Relaxed crystal structures

Sc3Rh4Cu (R-3m), relaxed in r2SCAN:
{"group": "R-3m", "cell": {"a": 4.437, "c": 21.723}, "sites": [["Sc", "3a", 0, 0, 0], ["Sc", "6c", 0, 0, 0.2427], ["Rh", "6c", 0, 0, 0.1231], ["Rh", "6c", 0, 0, 0.3758], ["Cu", "3b", 0, 0, 0.5]]}

Sc3Rh4Cu (P4/mmm), relaxed in r2SCAN:
{"group": "P4/mmm", "cell": {"a": 4.429, "c": 6.298}, "sites": [["Sc", "1a", 0, 0, 0], ["Cu", "1c", 0.5, 0.5, 0], ["Sc", "1b", 0, 0, 0.5], ["Sc", "1d", 0.5, 0.5, 0.5], ["Rh", "4i", 0, 0.5, 0.2461]]}

Sc3Ir3Ge2B (P-62m), relaxed in r2SCAN:
{"group": "P-62m", "cell": {"a": 6.654, "c": 3.546}, "sites": [["Sc", "3f", 0.3901, 0, 0], ["Ir", "3g", 0.767, 0, 0.5], ["Ge", "2d", "1/3", "2/3", 0.5], ["B", "1a", 0, 0, 0]]}

Sc4PtCd (F-43m), relaxed in r2SCAN:
{"group": "F-43m", "cell": {"a": 12.818}, "sites": [["Sc", "16e", 0.104, 0.104, 0.104], ["Sc", "24f", 0.3136, 0, 0], ["Sc", "24g", 0.5584, 0.25, 0.25], ["Pt", "16e", 0.8931, 0.8931, 0.8931], ["Cd", "16e", 0.3333, 0.3333, 0.3333]]}

BiSc4Te3 (I4/mmm), relaxed in r2SCAN:
{"group": "I4/mmm", "cell": {"a": 5.918, "c": 11.829}, "sites": [["Bi", "2a", 0, 0, 0], ["Sc", "4c", 0, 0.5, 0], ["Sc", "4e", 0, 0, 0.2506], ["Te", "2b", 0, 0, 0.5], ["Te", "4d", 0, 0.5, 0.25]]}

BiSc4Te3 (P63/mmc), relaxed in r2SCAN:
{"group": "P6_3/mmc", "cell": {"a": 4.193, "c": 27.429}, "sites": [["Bi", "2a", 0, 0, 0], ["Sc", "4f", "1/3", "2/3", 0.0613], ["Sc", "4f", "1/3", "2/3", 0.1882], ["Te", "4f", "1/3", "2/3", 0.6257], ["Te", "2b", 0, 0, 0.25]]}
